Relaxed structures from a DFT study of dicobalt hexacarbonyl tert-butylacetylene adsorbed on amorphous SiO2 with 4.1 OH per nm²

They can include metastable forms and reference structures, such as a clean host or a free molecule. Learned potentials proposed many of the starting structures, and made any amorphous part.

A slab (C12Co2H22O66Si29), relaxed in r2SCAN+rVV10 with the first 34 atoms held:
131
Lattice="12.0481 0 0 -0.1842 12.0409 0 0 0 35" pbc="T T F"
H 6.495 8.504 5
H 1.397 2.37 5.221
H 5.891 4.253 5.189
H 11.44 11.547 5.236
O 0.269 11.591 5.618
O 0.771 2.226 5.933
O 8.161 3.645 6.092
H 10.633 4.226 6.212
Si 6.606 3.958 6.436
Si 6.571 8.685 6.449
Si 0.771 0.764 6.654
O 7.192 10.182 6.744
H 2.94 4.14 6.884
Si 9.444 3.98 7.027
O 5.941 2.668 7.147
O 7.549 7.546 7.092
O 5.076 8.57 7.086
O 2.237 0.405 7.21
O 6.488 5.182 7.481
O 9.145 0.083 7.704
O 11.695 0.874 7.784
O 9.067 5.368 7.81
O 3.884 10.753 7.875
O 9.703 2.679 7.951
Si 7.654 6.183 7.968
Si 7.948 10.878 8
Si 3.326 0.06 8.346
Si 10.2 1.178 8.301
Si 4.285 9.267 8.312
O 8.806 9.659 8.647
O 2.967 8.441 8.835
O 6.863 11.426 9.101
O 5.329 9.28 9.562
O 2.308 11.819 9.685
Si 3.02 4.298 8.327
O 3.02 5.894 8.457
O 4.47 1.165 8.659
Si 5.365 2.515 8.669
O 4.386 3.749 8.987
O 1.807 3.595 9.143
O 7.322 6.41 9.541
Si 2.845 7.02 9.57
O 6.527 2.624 9.808
O 10.363 1.106 9.899
Si 9.188 9.471 10.218
O 1.396 6.771 10.266
O 11.719 3.318 10.528
O 10.674 9.985 10.518
O 4.12 7.035 10.586
O 9.042 3.198 10.75
Si 1.287 3.316 10.652
O 8.992 7.957 10.714
Si 7.111 11.502 10.705
Si 10.454 2.387 10.895
Si 4.958 8.403 10.911
O 7.985 0.869 11.017
Si 7.618 2.44 10.997
Si 7.65 7.079 10.971
Si 1.997 0.278 11.136
O 8.17 10.361 11.104
O 1.895 1.906 11.199
O 0.332 11.759 11.367
O 6.399 7.992 11.492
O 1.709 4.565 11.638
Si 1.185 6.113 11.74
O 5.873 11.364 11.739
Si 11.423 10.562 11.827
O 3.986 9.279 11.851
O 7.935 6.071 12.198
O 2.756 11.634 12.271
O 10.733 1.851 12.381
O 11.742 6.101 12.387
O 0.218 9.302 12.387
O 7.166 2.76 12.517
O 1.977 7.183 12.686
O 4.213 2.385 12.753
O 10.383 11.233 12.899
Si 3.378 10.293 12.955
H 3.828 5.435 13.376
Si 1.19 8.451 13.369
Si 5.965 11.306 13.389
Si 10.336 0.725 13.461
H 8.041 10.499 13.572
Si 8.272 6.518 13.739
O 9.754 7.198 13.733
O 8.774 0.93 13.8
C 3.841 2.361 13.833
Si 7.433 1.864 13.87
H 5.299 4.615 13.923
H 5.216 6.38 13.937
Si 11.23 6.59 13.872
O 2.304 9.493 13.874
O 7.146 10.286 13.861
O 4.575 10.717 13.94
O 6.272 0.744 13.994
C 4.642 5.468 14.101
H 7.141 8.462 14.126
H 1.349 4.031 14.217
O 7.201 7.524 14.376
O 0.201 7.733 14.443
O 11.288 1.035 14.721
O 8.348 5.185 14.672
O 11.092 5.334 14.897
H 7.613 3.745 15.016
H 9.245 5.017 15.011
C 1.987 3.877 15.076
O 7.374 2.804 15.155
H 11.851 4.861 15.263
H 2.489 6.886 15.263
H 11.239 0.521 15.529
C 2.282 0.875 15.476
Co 3.191 2.409 15.456
C 4.112 5.46 15.547
O 1.569 11.905 15.547
H 4.067 7.621 15.606
C 3.11 4.351 15.651
C 3.403 6.788 15.847
H 5.792 4.344 16.357
H 5.987 6.1 16.389
C 4.586 1.944 16.487
C 5.272 5.287 16.524
H 3.14 6.858 16.904
Co 1.825 3.73 17.007
O 5.428 1.598 17.171
C 0.53 2.538 17.294
O 11.778 1.751 17.513
C 1.028 5.221 17.476
H 4.919 5.311 17.557
O 0.498 6.177 17.814
C 2.9 3.535 18.411
O 3.593 3.405 19.308

A slab (C12Co2H22O66Si29), relaxed in r2SCAN+rVV10 with the first 34 atoms held:
131
Lattice="12.0481 0 0 -0.1842 12.0409 0 0 0 35" pbc="T T F"
H 6.495 8.504 5
H 1.397 2.37 5.221
H 5.891 4.253 5.189
H 11.44 11.547 5.236
O 0.269 11.591 5.618
O 0.771 2.226 5.933
O 8.161 3.645 6.092
H 10.633 4.226 6.212
Si 6.606 3.958 6.436
Si 6.571 8.685 6.449
Si 0.771 0.764 6.654
O 7.192 10.182 6.744
H 2.94 4.14 6.884
Si 9.444 3.98 7.027
O 5.941 2.668 7.147
O 7.549 7.546 7.092
O 5.076 8.57 7.086
O 2.237 0.405 7.21
O 6.488 5.182 7.481
O 9.145 0.083 7.704
O 11.695 0.874 7.784
O 9.067 5.368 7.81
O 3.884 10.753 7.875
O 9.703 2.679 7.951
Si 7.654 6.183 7.968
Si 7.948 10.878 8
Si 3.326 0.06 8.346
Si 10.2 1.178 8.301
Si 4.285 9.267 8.312
O 8.806 9.659 8.647
O 2.967 8.441 8.835
O 6.863 11.426 9.101
O 5.329 9.28 9.562
O 2.308 11.819 9.685
Si 3.009 4.297 8.332
O 2.991 5.893 8.467
O 4.47 1.168 8.663
Si 5.363 2.521 8.67
O 4.382 3.754 8.983
O 1.806 3.59 9.161
O 7.33 6.397 9.546
Si 2.842 7.024 9.579
O 6.533 2.643 9.803
O 10.363 1.089 9.9
Si 9.194 9.469 10.215
O 1.408 6.792 10.306
O 10.687 9.97 10.498
O 11.72 3.292 10.555
O 4.13 7.04 10.573
Si 1.286 3.313 10.672
O 8.996 7.954 10.712
Si 7.115 11.497 10.704
O 9.061 3.185 10.756
Si 10.46 2.354 10.915
Si 4.963 8.402 10.911
O 7.974 0.873 11.005
Si 7.626 2.445 10.986
Si 7.654 7.078 10.969
Si 2.004 0.277 11.135
O 8.185 10.367 11.103
O 1.896 1.903 11.217
O 0.343 11.748 11.361
O 6.412 8.001 11.481
O 1.687 4.565 11.659
O 5.879 11.356 11.744
Si 1.178 6.117 11.771
Si 11.454 10.528 11.803
O 3.994 9.269 11.865
O 7.938 6.085 12.219
O 0.268 9.27 12.333
O 2.77 11.636 12.264
O 10.732 1.796 12.399
O 4.339 2.567 12.422
O 11.716 6.155 12.377
O 7.202 2.77 12.515
O 1.988 7.147 12.75
O 4.967 5.594 12.916
O 10.435 11.178 12.904
Si 3.375 10.291 12.957
Si 1.193 8.438 13.38
Si 5.951 11.327 13.393
Si 10.334 0.653 13.474
C 4.023 2.576 13.52
O 8.756 0.841 13.742
Si 8.203 6.618 13.74
O 9.704 7.24 13.748
H 8.035 10.598 13.722
Si 7.47 1.841 13.841
C 4.505 5.39 13.94
Si 11.187 6.619 13.869
O 2.295 9.502 13.876
O 7.129 10.32 13.902
O 4.565 10.733 13.943
O 6.259 0.776 13.975
H 7.093 8.583 14.136
O 7.123 7.63 14.346
O 0.158 7.767 14.437
H 1.332 4.283 14.456
O 8.178 5.336 14.778
O 11.088 0.89 14.873
H 7.744 3.718 14.931
O 11.209 5.355 14.882
H 11.963 0.523 15.023
O 1.823 0.264 15.143
O 7.534 2.786 15.126
C 2.17 4.088 15.105
H 10.36 4.945 15.079
C 2.457 1.226 15.184
Co 3.455 2.635 15.21
Co 3.821 5.025 15.547
H 7.799 5.579 15.633
C 3.198 6.609 15.958
O 2.816 7.656 16.213
C 4.722 2.016 16.313
C 2.471 3.865 16.39
C 5.262 4.992 16.575
H -0.008 2.977 16.837
O 5.476 1.596 17.057
O 6.246 5.023 17.167
H 0.558 5.485 17.277
H 1.09 1.731 17.452
C 0.69 2.728 17.639
C 1.819 3.766 17.736
C 1.212 5.135 18.078
H 1.993 5.878 18.242
H 3.209 2.356 18.632
H 0.14 2.696 18.581
C 2.813 3.355 18.819
H 3.651 4.054 18.866
H 0.626 5.053 18.996
H 2.321 3.347 19.794

A slab (C12Co2H22O66Si29), relaxed in r2SCAN+rVV10 with the first 34 atoms held:
131
Lattice="12.0481 0 0 -0.1842 12.0409 0 0 0 35" pbc="T T F"
H 6.495 8.504 5
H 1.397 2.37 5.221
H 5.891 4.253 5.189
H 11.44 11.547 5.236
O 0.269 11.591 5.618
O 0.771 2.226 5.933
O 8.161 3.645 6.092
H 10.633 4.226 6.212
Si 6.606 3.958 6.436
Si 6.571 8.685 6.449
Si 0.771 0.764 6.654
O 7.192 10.182 6.744
H 2.94 4.14 6.884
Si 9.444 3.98 7.027
O 5.941 2.668 7.147
O 7.549 7.546 7.092
O 5.076 8.57 7.086
O 2.237 0.405 7.21
O 6.488 5.182 7.481
O 9.145 0.083 7.704
O 11.695 0.874 7.784
O 9.067 5.368 7.81
O 3.884 10.753 7.875
O 9.703 2.679 7.951
Si 7.654 6.183 7.968
Si 7.948 10.878 8
Si 3.326 0.06 8.346
Si 10.2 1.178 8.301
Si 4.285 9.267 8.312
O 8.806 9.659 8.647
O 2.967 8.441 8.835
O 6.863 11.426 9.101
O 5.329 9.28 9.562
O 2.308 11.819 9.685
Si 3.019 4.297 8.328
O 3.024 5.893 8.459
O 4.472 1.163 8.659
Si 5.366 2.514 8.669
O 4.384 3.745 8.989
O 1.804 3.599 9.147
O 7.324 6.41 9.542
Si 2.847 7.02 9.57
O 6.535 2.623 9.802
O 10.364 1.103 9.9
Si 9.194 9.469 10.215
O 1.398 6.771 10.266
O 11.723 3.308 10.548
O 10.684 9.979 10.497
O 4.121 7.036 10.588
Si 1.291 3.316 10.658
O 8.995 7.956 10.713
Si 7.114 11.499 10.705
O 9.049 3.19 10.765
Si 10.459 2.373 10.911
Si 4.958 8.405 10.912
O 7.984 0.867 11.024
Si 7.619 2.439 10.996
Si 7.651 7.082 10.971
Si 2.004 0.28 11.137
O 8.175 10.359 11.1
O 1.905 1.908 11.201
O 0.341 11.756 11.371
O 6.401 7.995 11.491
O 1.715 4.569 11.64
Si 1.19 6.118 11.742
O 5.877 11.36 11.741
Si 11.421 10.559 11.811
O 3.986 9.281 11.852
O 7.935 6.078 12.203
O 2.771 11.644 12.27
O 10.737 1.828 12.396
O 11.749 6.1 12.394
O 0.209 9.298 12.382
O 7.148 2.768 12.508
O 1.98 7.193 12.684
O 4.184 2.415 12.82
O 10.356 11.227 12.855
Si 3.382 10.299 12.955
H 3.874 5.512 13.384
Si 1.19 8.461 13.367
Si 5.967 11.311 13.39
Si 10.319 0.693 13.469
H 8.052 10.512 13.579
Si 8.281 6.534 13.739
O 9.765 7.206 13.728
O 8.768 0.966 13.816
Si 7.414 1.881 13.866
C 3.812 2.424 13.9
H 5.318 4.651 13.94
H 5.29 6.419 13.93
Si 11.239 6.598 13.877
O 2.298 9.51 13.869
O 7.155 10.301 13.867
O 4.582 10.713 13.941
O 6.262 0.752 13.991
C 4.689 5.528 14.107
H 7.166 8.49 14.131
H 1.405 4.183 14.186
O 7.221 7.551 14.378
O 0.212 7.738 14.447
O 8.352 5.202 14.676
O 11.253 0.783 14.772
O 11.106 5.346 14.909
H 7.596 3.767 15.006
H 9.242 5.043 15.033
O 7.346 2.829 15.147
C 2.012 4.02 15.066
H 11.881 4.941 15.325
H 2.573 7.021 15.26
Co 3.165 2.534 15.52
C 2.288 0.972 15.578
H 10.96 1.228 15.57
C 4.161 5.557 15.553
H 4.175 7.719 15.56
C 3.13 4.477 15.664
O 1.648 11.971 15.668
C 3.492 6.911 15.832
H 5.824 4.419 16.367
H 6.033 6.173 16.421
C 5.31 5.364 16.539
C 4.557 2.084 16.565
H 3.25 7.015 16.89
Co 1.775 3.93 16.994
O 5.403 1.75 17.249
C 0.355 2.886 17.168
O 11.465 2.232 17.265
C 1.097 5.485 17.455
H 4.944 5.379 17.568
O 0.632 6.471 17.797
C 2.787 3.637 18.427
O 3.438 3.446 19.344

A slab (C12Co2H22O66Si29), relaxed in r2SCAN+rVV10 with the first 34 atoms held:
131
Lattice="12.0481 0 0 -0.1842 12.0409 0 0 0 35" pbc="T T F"
H 6.495 8.504 5
H 1.397 2.37 5.221
H 5.891 4.253 5.189
H 11.44 11.547 5.236
O 0.269 11.591 5.618
O 0.771 2.226 5.933
O 8.161 3.645 6.092
H 10.633 4.226 6.212
Si 6.606 3.958 6.436
Si 6.571 8.685 6.449
Si 0.771 0.764 6.654
O 7.192 10.182 6.744
H 2.94 4.14 6.884
Si 9.444 3.98 7.027
O 5.941 2.668 7.147
O 7.549 7.546 7.092
O 5.076 8.57 7.086
O 2.237 0.405 7.21
O 6.488 5.182 7.481
O 9.145 0.083 7.704
O 11.695 0.874 7.784
O 9.067 5.368 7.81
O 3.884 10.753 7.875
O 9.703 2.679 7.951
Si 7.654 6.183 7.968
Si 7.948 10.878 8
Si 3.326 0.06 8.346
Si 10.2 1.178 8.301
Si 4.285 9.267 8.312
O 8.806 9.659 8.647
O 2.967 8.441 8.835
O 6.863 11.426 9.101
O 5.329 9.28 9.562
O 2.308 11.819 9.685
Si 3.01 4.295 8.331
O 3.008 5.892 8.466
O 4.473 1.163 8.66
Si 5.365 2.515 8.668
O 4.378 3.743 8.989
O 1.794 3.603 9.153
O 7.321 6.421 9.535
Si 2.852 7.022 9.576
O 6.536 2.627 9.8
O 10.362 1.099 9.902
Si 9.202 9.474 10.212
O 1.412 6.796 10.296
O 10.692 9.998 10.476
O 11.741 3.274 10.592
O 4.135 7.032 10.581
Si 1.309 3.315 10.675
O 9.005 7.96 10.713
Si 7.113 11.492 10.705
O 9.053 3.18 10.779
Si 10.459 2.353 10.934
Si 4.965 8.402 10.912
O 7.971 0.864 11.028
Si 7.617 2.438 10.999
Si 7.659 7.083 10.963
Si 2.02 0.29 11.14
O 8.183 10.36 11.1
O 1.98 1.922 11.201
O 0.342 11.797 11.379
O 6.411 7.996 11.493
O 1.729 4.58 11.642
O 5.876 11.329 11.736
Si 1.202 6.122 11.761
Si 11.429 10.58 11.79
O 3.976 9.263 11.852
O 7.949 6.046 12.164
O 0.249 9.319 12.323
O 2.785 11.64 12.264
O 10.708 1.804 12.422
O 11.747 6.127 12.386
O 7.124 2.763 12.505
O 1.984 7.184 12.732
O 10.345 11.2 12.844
Si 3.386 10.294 12.952
Si 1.188 8.485 13.344
O 4.954 5.104 13.421
Si 5.963 11.292 13.388
Si 10.293 0.656 13.483
H 8.036 10.449 13.556
Si 8.272 6.463 13.71
O 9.733 7.19 13.719
O 8.739 0.953 13.818
Si 7.381 1.867 13.863
Si 11.226 6.63 13.86
O 2.29 9.524 13.876
O 7.142 10.28 13.878
O 4.585 10.681 13.944
O 6.218 0.748 13.955
O 1.208 2.672 13.977
H 7.072 8.348 14.125
C 4.262 4.737 14.251
O 7.163 7.412 14.369
O 0.166 7.811 14.419
C 2.008 3.243 14.559
O 8.404 5.117 14.621
O 11.211 0.647 14.802
O 11.177 5.398 14.926
H 7.589 3.728 15.018
H 9.289 4.993 15.001
O 7.286 2.806 15.151
H 4.779 7.343 15.216
H 11.23 1.396 15.403
Co 3.191 4.168 15.522
H 11.953 5.211 15.474
H 1.629 6.52 15.456
C 2.195 5.762 15.974
H 3.639 8.338 16.143
C 4.549 7.739 16.205
C 4.225 2.923 16.293
H 6.059 5.458 16.458
H 5.374 8.392 16.495
C 3.301 5.703 16.731
O 4.815 2.116 16.836
O 11.802 2.669 16.909
C 0.57 3.442 17.146
C 4.387 6.61 17.237
C 5.703 5.851 17.412
Co 1.841 4.611 17.514
H 6.469 6.522 17.806
H 5.587 5.016 18.107
C 0.914 5.79 18.427
H 3.017 7.76 18.484
C 3.962 7.223 18.578
C 2.842 3.872 18.794
H 4.724 7.934 18.904
O 0.295 6.557 19.004
H 3.855 6.459 19.35
O 3.49 3.433 19.625

The free adsorbate (C12Co2H10O6), relaxed in r2SCAN+rVV10:
30
C12Co2H10O6
C 0.012 2.573 -0.183
C 0.772 1.253 -0.378
C 1.366 1.221 -1.794
C 1.897 1.155 0.649
C -0.204 0.121 -0.247
C -1.352 -0.342 -0.767
Co -1.399 -0.546 1.162
C -2.255 0.914 1.605
O -2.843 1.851 1.896
C -0.302 -0.734 2.554
O 0.405 -0.855 3.443
C -2.736 -1.701 1.421
O -3.602 -2.428 1.572
Co -0.133 -1.828 -0.494
C 0.538 -1.949 -2.104
O 0.953 -2.049 -3.165
C 1.271 -2.294 0.501
O 2.173 -2.592 1.136
C -1.191 -3.263 -0.56
O -1.877 -4.174 -0.618
H 0.687 3.413 -0.361
H -0.37 2.659 0.835
H -0.827 2.652 -0.877
H 0.582 1.237 -2.553
H 2.006 2.093 -1.941
H 1.974 0.328 -1.943
H 1.505 1.199 1.666
H 2.454 0.224 0.536
H 2.595 1.984 0.519
H -2.102 -0.123 -1.511
